Relaxed structures from a DFT study of the etch step CH2F2(g) → CH2F (on 1 O) + F (on 2 Zn) (CH2F2 breaking its C-F bond) on bare amorphous InGaZnO4

They can include metastable forms, forms that only their symmetry keeps from distorting, and reference structures, such as a clean host or a free molecule. Many lattices were held, and may come from another functional. Learned potentials proposed many of the starting structures, and made any amorphous part.

A slab (1 C, 2 F, 12 Ga, 8 H, 12 In, 51 O and 12 Zn atoms), relaxed in r2SCAN+rVV10 with the first 49 atoms held:
98
Lattice="10.829 0 0 0.3179 10.7511 0 0 0 27.5" pbc="T T F"
H 6.159 1.301 6.038
H 9.985 6.903 6
O 6.706 1.677 6.732
H 1.831 8.44 6.737
O 10.09 6.826 6.95
O 8.868 9.608 7.05
H 6.772 5.285 7.134
O 2.513 8.651 7.381
H 3.297 10.146 7.561
Zn 3.717 7.121 7.902
Zn 6.086 3.032 8.03
O 6.423 4.947 7.963
O 2.601 5.678 8.016
In 7.698 0.346 8.124
Zn 0.766 6.134 8.088
Ga 9.493 8.29 8.071
O 3.888 10.652 8.162
O 5.386 7.717 8.442
O 4.489 2.702 9.114
O 0.259 7.92 9.051
O 1.716 3.176 9.243
Zn 1.709 9.127 9.236
Ga 4.83 9.322 9.173
O 7.258 2.042 9.269
In 2.622 1.39 9.402
H 9.552 5.044 9.396
O 10.501 5.272 9.447
O 6.345 10.305 9.376
O 8.415 7.617 9.45
In 3.377 4.463 9.578
In 6.727 6.307 9.645
O 9.246 10.389 9.787
O 0.994 0.127 9.881
O 3.435 8.629 10.243
In 5.629 1.426 10.6
O 8.09 4.944 10.619
O 4.987 5.459 10.582
Ga 10.218 0.599 10.681
O 9.913 2.411 10.734
Zn 8.079 2.971 10.749
In 10.23 7.105 10.838
In 7.68 9.351 10.783
In 0.573 3.853 10.89
O 3.678 0.929 11.12
O 2.184 5.177 11.183
Zn 4.381 7.154 11.381
O 6.287 7.765 11.385
O 6.467 2.804 11.964
Zn 2.419 8.977 11.968
O 6.561 0.061 12.017
O 0.611 8.422 11.975
O 10.437 5.527 12.201
O 8.828 8.288 12.192
Zn 5.683 4.551 12.297
O 1.503 2.471 12.429
Ga 8.694 5 12.428
O 9.982 0.296 12.535
Ga 2.923 1.264 12.806
O 3.228 7.313 12.918
Ga 7.113 7.519 13.123
Ga 10.216 9.254 13.081
In 2.35 5.394 13.235
O 7.144 5.661 13.173
O 9.02 3.413 13.311
O 2.87 10.252 13.304
In 10.658 2.036 13.65
O 4.249 4.569 13.611
In 6.399 1.172 13.69
O 4.35 1.68 13.913
O 5.771 8.396 14.242
Zn 3.874 8.494 14.354
O 8.342 7.836 14.573
O 1.203 4.726 14.837
O 6.532 2.895 14.949
Ga 4.685 3.289 14.869
O 10.689 9.587 14.865
O 1.383 1.503 15.035
Ga 8.275 3.39 15.045
Zn 1.879 10.409 15.029
O 7.455 10.645 15.274
O 9.387 1.947 15.402
Zn 9.032 0.104 15.549
Ga 7.015 8.885 15.533
O 2.51 8.733 15.694
O 8.845 4.958 15.857
Zn 0.807 8.062 15.859
Ga 8.576 6.815 16.114
Ga 10.742 5.051 16.201
In 1.945 3.083 16.261
O 3.902 3.322 16.468
O 10.428 6.862 16.532
O 7.393 7.876 17.023
O 0.482 3.858 17.398
F 9.614 10.075 17.568
H 7.79 10.681 18.202
C 8.643 10.13 18.605
H 8.43 9.098 18.876
F 8.89 0.058 19.611

A slab (1 C, 2 F, 12 Ga, 8 H, 12 In, 51 O and 12 Zn atoms), relaxed in r2SCAN+rVV10 with the first 49 atoms held:
98
Lattice="10.829 0 0 0.3179 10.7511 0 0 0 27.5" pbc="T T F"
H 6.159 1.301 6.038
H 9.985 6.903 6
O 6.706 1.677 6.732
H 1.831 8.44 6.737
O 10.09 6.826 6.95
O 8.868 9.608 7.05
H 6.772 5.285 7.134
O 2.513 8.651 7.381
H 3.297 10.146 7.561
Zn 3.717 7.121 7.902
Zn 6.086 3.032 8.03
O 6.423 4.947 7.963
O 2.601 5.678 8.016
In 7.698 0.346 8.124
Zn 0.766 6.134 8.088
Ga 9.493 8.29 8.071
O 3.888 10.652 8.162
O 5.386 7.717 8.442
O 4.489 2.702 9.114
O 0.259 7.92 9.051
O 1.716 3.176 9.243
Zn 1.709 9.127 9.236
Ga 4.83 9.322 9.173
O 7.258 2.042 9.269
In 2.622 1.39 9.402
H 9.552 5.044 9.396
O 10.501 5.272 9.447
O 6.345 10.305 9.376
O 8.415 7.617 9.45
In 3.377 4.463 9.578
In 6.727 6.307 9.645
O 9.246 10.389 9.787
O 0.994 0.127 9.881
O 3.435 8.629 10.243
In 5.629 1.426 10.6
O 8.09 4.944 10.619
O 4.987 5.459 10.582
Ga 10.218 0.599 10.681
O 9.913 2.411 10.734
Zn 8.079 2.971 10.749
In 10.23 7.105 10.838
In 7.68 9.351 10.783
In 0.573 3.853 10.89
O 3.678 0.929 11.12
O 2.184 5.177 11.183
Zn 4.381 7.154 11.381
O 6.287 7.765 11.385
O 6.467 2.804 11.964
Zn 2.419 8.977 11.968
O 0.597 8.477 11.885
O 6.553 0.052 12.025
O 10.432 5.536 12.207
O 8.804 8.284 12.238
Zn 5.685 4.55 12.295
O 1.509 2.456 12.419
Ga 8.698 4.981 12.432
O 9.941 0.325 12.506
Ga 2.941 1.259 12.82
O 3.23 7.315 12.932
Ga 10.231 9.287 13.037
Ga 7.086 7.507 13.116
In 2.366 5.386 13.239
O 7.155 5.659 13.186
O 9.035 3.401 13.327
O 2.894 10.238 13.303
O 4.269 4.571 13.618
In 6.47 1.203 13.68
In 10.672 1.999 13.655
O 4.396 1.675 13.902
O 5.73 8.365 14.291
Zn 3.788 8.46 14.439
O 8.269 7.826 14.639
O 1.227 4.686 14.827
O 10.736 9.629 14.753
Ga 4.716 3.278 14.865
O 1.441 1.503 15.002
O 6.57 2.909 14.953
Zn 1.889 10.398 15.015
Ga 8.328 3.349 15.075
O 7.563 10.681 15.271
O 9.43 1.912 15.419
Ga 7.006 8.99 15.451
Zn 9.161 0.069 15.82
O 2.471 8.768 15.811
O 8.907 4.92 15.885
Ga 8.698 6.754 16.03
Ga 10.844 5.067 16.224
Zn 0.628 8.422 16.212
In 1.987 3.052 16.256
O 3.94 3.339 16.467
O 10.454 6.854 16.574
O 7.367 7.803 16.993
F 10.121 9.655 17.248
O 0.572 3.876 17.427
F 6.706 9.563 18.165
C 7.376 8.359 18.285
H 8.396 8.573 18.613
H 6.809 7.725 18.972

A slab (1 C, 2 F, 12 Ga, 8 H, 12 In, 51 O and 12 Zn atoms), relaxed in r2SCAN+rVV10 with the first 49 atoms held:
98
Lattice="10.829 0 0 0.3179 10.7511 0 0 0 27.5" pbc="T T F"
H 6.159 1.301 6.038
H 9.985 6.903 6
O 6.706 1.677 6.732
H 1.831 8.44 6.737
O 10.09 6.826 6.95
O 8.868 9.608 7.05
H 6.772 5.285 7.134
O 2.513 8.651 7.381
H 3.297 10.146 7.561
Zn 3.717 7.121 7.902
Zn 6.086 3.032 8.03
O 6.423 4.947 7.963
O 2.601 5.678 8.016
In 7.698 0.346 8.124
Zn 0.766 6.134 8.088
Ga 9.493 8.29 8.071
O 3.888 10.652 8.162
O 5.386 7.717 8.442
O 4.489 2.702 9.114
O 0.259 7.92 9.051
O 1.716 3.176 9.243
Zn 1.709 9.127 9.236
Ga 4.83 9.322 9.173
O 7.258 2.042 9.269
In 2.622 1.39 9.402
H 9.552 5.044 9.396
O 10.501 5.272 9.447
O 6.345 10.305 9.376
O 8.415 7.617 9.45
In 3.377 4.463 9.578
In 6.727 6.307 9.645
O 9.246 10.389 9.787
O 0.994 0.127 9.881
O 3.435 8.629 10.243
In 5.629 1.426 10.6
O 8.09 4.944 10.619
O 4.987 5.459 10.582
Ga 10.218 0.599 10.681
O 9.913 2.411 10.734
Zn 8.079 2.971 10.749
In 10.23 7.105 10.838
In 7.68 9.351 10.783
In 0.573 3.853 10.89
O 3.678 0.929 11.12
O 2.184 5.177 11.183
Zn 4.381 7.154 11.381
O 6.287 7.765 11.385
O 6.467 2.804 11.964
Zn 2.419 8.977 11.968
O 6.563 0.063 12.013
O 0.612 8.413 11.989
O 10.438 5.525 12.202
O 8.83 8.287 12.185
Zn 5.691 4.555 12.294
O 1.506 2.467 12.402
Ga 8.695 5.004 12.425
O 9.981 0.287 12.537
Ga 2.924 1.264 12.811
O 3.239 7.316 12.924
Ga 7.125 7.524 13.126
Ga 10.213 9.242 13.094
In 2.371 5.395 13.231
O 7.149 5.664 13.176
O 9.016 3.407 13.298
O 2.887 10.244 13.302
In 10.66 2.041 13.622
O 4.264 4.572 13.614
In 6.403 1.17 13.687
O 4.356 1.682 13.916
O 5.799 8.413 14.244
Zn 3.902 8.508 14.35
O 8.375 7.839 14.563
O 1.222 4.701 14.822
Ga 4.699 3.291 14.871
O 10.698 9.587 14.877
O 1.404 1.504 14.972
O 6.543 2.89 14.953
Ga 8.283 3.395 15.035
Zn 1.887 10.408 15.027
O 7.494 10.647 15.253
O 9.419 1.971 15.41
Zn 9.052 0.118 15.543
Ga 7.049 8.891 15.542
O 2.535 8.741 15.694
O 8.864 4.955 15.848
Zn 0.842 8.058 15.86
Ga 8.602 6.817 16.111
In 1.961 3.045 16.24
Ga 10.76 5.039 16.166
O 3.907 3.332 16.468
O 10.462 6.848 16.51
O 7.404 7.855 17.009
O 0.471 3.819 17.361
F 10.153 10.718 17.633
H 10.196 1.973 17.762
F 1.019 0.847 17.904
C 10.532 1.04 18.215
H 10.407 0.945 19.293

A slab (1 C, 2 F, 12 Ga, 8 H, 12 In, 51 O and 12 Zn atoms), relaxed in r2SCAN+rVV10 with the first 49 atoms held:
98
Lattice="10.829 0 0 0.3179 10.7511 0 0 0 27.5" pbc="T T F"
H 6.159 1.301 6.038
H 9.985 6.903 6
O 6.706 1.677 6.732
H 1.831 8.44 6.737
O 10.09 6.826 6.95
O 8.868 9.608 7.05
H 6.772 5.285 7.134
O 2.513 8.651 7.381
H 3.297 10.146 7.561
Zn 3.717 7.121 7.902
Zn 6.086 3.032 8.03
O 6.423 4.947 7.963
O 2.601 5.678 8.016
In 7.698 0.346 8.124
Zn 0.766 6.134 8.088
Ga 9.493 8.29 8.071
O 3.888 10.652 8.162
O 5.386 7.717 8.442
O 4.489 2.702 9.114
O 0.259 7.92 9.051
O 1.716 3.176 9.243
Zn 1.709 9.127 9.236
Ga 4.83 9.322 9.173
O 7.258 2.042 9.269
In 2.622 1.39 9.402
H 9.552 5.044 9.396
O 10.501 5.272 9.447
O 6.345 10.305 9.376
O 8.415 7.617 9.45
In 3.377 4.463 9.578
In 6.727 6.307 9.645
O 9.246 10.389 9.787
O 0.994 0.127 9.881
O 3.435 8.629 10.243
In 5.629 1.426 10.6
O 8.09 4.944 10.619
O 4.987 5.459 10.582
Ga 10.218 0.599 10.681
O 9.913 2.411 10.734
Zn 8.079 2.971 10.749
In 10.23 7.105 10.838
In 7.68 9.351 10.783
In 0.573 3.853 10.89
O 3.678 0.929 11.12
O 2.184 5.177 11.183
Zn 4.381 7.154 11.381
O 6.287 7.765 11.385
O 6.467 2.804 11.964
Zn 2.419 8.977 11.968
O 6.564 0.064 12.012
O 0.612 8.413 11.986
O 10.441 5.525 12.203
O 8.831 8.282 12.186
Zn 5.697 4.566 12.29
O 1.505 2.473 12.415
Ga 8.696 5.005 12.43
O 9.977 0.288 12.539
Ga 2.916 1.263 12.805
O 3.22 7.31 12.908
Ga 7.114 7.534 13.139
Ga 10.212 9.241 13.084
In 2.34 5.398 13.232
O 7.151 5.67 13.177
O 9.014 3.408 13.303
O 2.866 10.255 13.303
In 10.663 2.042 13.637
O 4.257 4.598 13.602
In 6.4 1.191 13.668
O 4.347 1.694 13.911
O 5.764 8.383 14.239
Zn 3.879 8.46 14.363
O 8.334 7.875 14.581
Ga 4.688 3.323 14.849
O 1.214 4.703 14.835
O 10.67 9.589 14.881
O 1.381 1.497 15.008
O 6.528 2.895 14.953
Ga 8.275 3.385 15.042
Zn 1.884 10.401 15.039
O 7.417 10.644 15.263
Zn 8.977 0.093 15.416
O 9.376 1.926 15.385
Ga 6.946 8.882 15.593
O 2.486 8.7 15.654
O 8.85 4.949 15.838
Zn 0.804 8.019 15.824
H 4.648 0.847 16.082
Ga 8.57 6.815 16.101
Ga 10.742 5.03 16.191
In 1.95 3.047 16.268
O 3.915 3.28 16.455
O 10.426 6.841 16.509
F 5.096 9.742 16.865
C 4.468 0.339 17.026
O 7.368 7.819 17.021
F 3.132 0.395 17.311
O 0.482 3.833 17.385
H 5.034 0.722 17.874

A slab (1 C, 2 F, 12 Ga, 8 H, 12 In, 51 O and 12 Zn atoms), relaxed in r2SCAN+rVV10 with the first 49 atoms held:
98
Lattice="10.829 0 0 0.3179 10.7511 0 0 0 27.5" pbc="T T F"
H 6.159 1.301 6.038
H 9.985 6.903 6
O 6.706 1.677 6.732
H 1.831 8.44 6.737
O 10.09 6.826 6.95
O 8.868 9.608 7.05
H 6.772 5.285 7.134
O 2.513 8.651 7.381
H 3.297 10.146 7.561
Zn 3.717 7.121 7.902
Zn 6.086 3.032 8.03
O 6.423 4.947 7.963
O 2.601 5.678 8.016
In 7.698 0.346 8.124
Zn 0.766 6.134 8.088
Ga 9.493 8.29 8.071
O 3.888 10.652 8.162
O 5.386 7.717 8.442
O 4.489 2.702 9.114
O 0.259 7.92 9.051
O 1.716 3.176 9.243
Zn 1.709 9.127 9.236
Ga 4.83 9.322 9.173
O 7.258 2.042 9.269
In 2.622 1.39 9.402
H 9.552 5.044 9.396
O 10.501 5.272 9.447
O 6.345 10.305 9.376
O 8.415 7.617 9.45
In 3.377 4.463 9.578
In 6.727 6.307 9.645
O 9.246 10.389 9.787
O 0.994 0.127 9.881
O 3.435 8.629 10.243
In 5.629 1.426 10.6
O 8.09 4.944 10.619
O 4.987 5.459 10.582
Ga 10.218 0.599 10.681
O 9.913 2.411 10.734
Zn 8.079 2.971 10.749
In 10.23 7.105 10.838
In 7.68 9.351 10.783
In 0.573 3.853 10.89
O 3.678 0.929 11.12
O 2.184 5.177 11.183
Zn 4.381 7.154 11.381
O 6.287 7.765 11.385
O 6.467 2.804 11.964
Zn 2.419 8.977 11.968
O 6.558 0.062 12.011
O 0.612 8.41 11.995
O 10.441 5.527 12.201
O 8.83 8.29 12.188
Zn 5.695 4.556 12.292
O 1.513 2.473 12.425
Ga 8.697 5.005 12.425
O 9.99 0.285 12.537
Ga 2.932 1.263 12.809
O 3.238 7.317 12.923
Ga 7.127 7.524 13.127
Ga 10.213 9.244 13.099
In 2.367 5.397 13.23
O 7.149 5.665 13.174
O 9.021 3.413 13.296
O 2.883 10.249 13.302
In 10.664 2.034 13.632
O 4.262 4.574 13.607
In 6.408 1.169 13.687
O 4.357 1.683 13.92
O 5.801 8.402 14.251
Zn 3.905 8.499 14.352
O 8.378 7.826 14.567
O 1.226 4.716 14.835
O 6.547 2.894 14.941
Ga 4.71 3.298 14.864
O 10.695 9.584 14.887
O 1.392 1.494 15.023
Ga 8.286 3.391 15.035
Zn 1.885 10.399 15.023
O 7.495 10.638 15.235
O 9.419 1.966 15.383
Ga 7.055 8.887 15.544
Zn 9.046 0.118 15.565
O 2.533 8.731 15.689
O 8.862 4.949 15.86
Zn 0.839 8.045 15.85
Ga 8.606 6.814 16.12
In 1.98 3.077 16.219
Ga 10.754 5.026 16.183
O 3.923 3.357 16.464
O 10.467 6.837 16.523
O 7.419 7.863 17.017
O 0.471 3.788 17.36
F 9.632 0.142 17.669
H 10.063 2.125 17.91
F 8.101 1.705 18.029
C 9.376 1.38 18.322
H 9.468 1.168 19.388
